Relaxed crystal structures

BaCa2P2 (P-3m1), relaxed in r2SCAN:
{"group": "P-3m1", "cell": {"a": 4.764, "c": 7.85}, "sites": [["Ba", "1a", 0, 0, 0], ["Ca", "2d", "1/3", "2/3", 0.3626], ["P", "2d", "1/3", "2/3", 0.7408]]}

SrCa2P2 (P-3m1), relaxed in r2SCAN:
{"group": "P-3m1", "cell": {"a": 4.694, "c": 7.493}, "sites": [["Sr", "1a", 0, 0, 0], ["Ca", "2d", "1/3", "2/3", 0.3539], ["P", "2d", "1/3", "2/3", 0.7542]]}
